Relaxed structures from a DFT study of the gas-phase ligand exchange HfI4 + BH3 → HfHI3 + BH2I

They can include metastable forms and fragments. Learned potentials proposed many of the starting structures.

An intermediate (1 B, 3 H, 1 Hf and 4 I atoms, singlet), relaxed in ωB97X-D3(BJ):
9
pbc="F F F"
Hf 0.416 -0.663 0.562
I 1.892 1.045 1.971
I -1.055 -1.875 2.403
I 2.209 -2.288 -0.52
I -1.508 -0.981 -1.536
B -0.623 0.995 -0.841
H 0.598 0.817 -0.974
H -0.898 1.014 0.368
H -1.031 1.937 -1.434
